Relaxed crystal structures

FeSe (P4/nmm), relaxed in r2SCAN:
{"group": "P4/nmm", "origin": 1, "cell": {"a": 3.936, "c": 5.76}, "sites": [["Fe", "2a", 0, 0, 0], ["Se", "2c", 0, 0.5, 0.248]]}

Fe3Se4 (P-42m), relaxed in r2SCAN:
{"group": "P-42m", "cell": {"a": 5.48, "c": 5.745}, "sites": [["Fe", "1d", 0.5, 0.5, 0], ["Fe", "2e", 0.5, 0, 0], ["Se", "4n", 0.2542, 0.2542, 0.2444]]}

Fe5Se6 (C222), relaxed in r2SCAN:
{"group": "C222", "cell": {"a": 5.64, "b": 16.089, "c": 5.804}, "sites": [["Fe", "2b", 0.5, 0, 0], ["Fe", "4g", 0, 0.1641, 0], ["Fe", "4g", 0, 0.3311, 0], ["Se", "8l", 0.2579, 0.0872, 0.245], ["Se", "4k", 0.25, 0.25, 0.7493]]}

Fe3Se4 (Pmm2), relaxed in r2SCAN:
{"group": "Pmm2", "cell": {"a": 3.839, "b": 7.694, "c": 5.723}, "sites": [["Fe", "1b", 0, 0.5, 0], ["Fe", "2h", 0.5, 0.2328, 0.0201], ["Se", "1c", 0.5, 0, 0.2699], ["Se", "1d", 0.5, 0.5, 0.2636], ["Se", "2g", 0, 0.2438, 0.7695]]}

Fe5Se6 (Pmm2), relaxed in r2SCAN:
{"group": "Pmm2", "cell": {"a": 3.854, "b": 11.53, "c": 5.792}, "sites": [["Fe", "2h", 0.5, 0.1544, 0.02], ["Fe", "2g", 0, 0.3272, 0.0175], ["Fe", "1d", 0.5, 0.5, 0.0283], ["Se", "1c", 0.5, 0, 0.2701], ["Se", "2g", 0, 0.1643, 0.7733], ["Se", "2h", 0.5, 0.3294, 0.2738], ["Se", "1b", 0, 0.5, 0.771]]}

Fe2Se3 (C2/m), relaxed in PBE:
{"group": "C2/m", "cell": {"a": 5.278, "b": 16.105, "c": 5.829, "beta": 95.13}, "sites": [["Fe", "4g", 0, 0.2524, 0], ["Fe", "4g", 0, 0.4194, 0], ["Se", "4i", 0.3216, 0, 0.2617], ["Se", "8j", 0.2243, 0.1674, 0.7694]]}

Fe2Se3 (Pmmn), relaxed in PBE:
{"group": "Pmmn", "origin": 1, "cell": {"a": 3.741, "b": 11.281, "c": 5.999}, "sites": [["Fe", "4e", 0, 0.1634, 0.0119], ["Se", "2a", 0, 0, 0.2309], ["Se", "4e", 0, 0.3291, 0.2364]]}

Fe3Se4 (Pmm2), relaxed in PBE:
{"group": "Pmm2", "cell": {"a": 3.763, "b": 7.531, "c": 6.062}, "sites": [["Fe", "1b", 0, 0.5, 0], ["Fe", "2h", 0.5, 0.2487, 0.0147], ["Se", "1c", 0.5, 0, 0.2201], ["Se", "1d", 0.5, 0.5, 0.2494], ["Se", "2g", 0, 0.2505, 0.7842]]}

Fe2Se3 (Pmmn), relaxed in r2SCAN:
{"group": "Pmmn", "origin": 1, "cell": {"a": 3.806, "b": 11.374, "c": 5.807}, "sites": [["Fe", "4e", 0, 0.1561, 0.024], ["Se", "2a", 0, 0, 0.2711], ["Se", "4e", 0, 0.3313, 0.236]]}
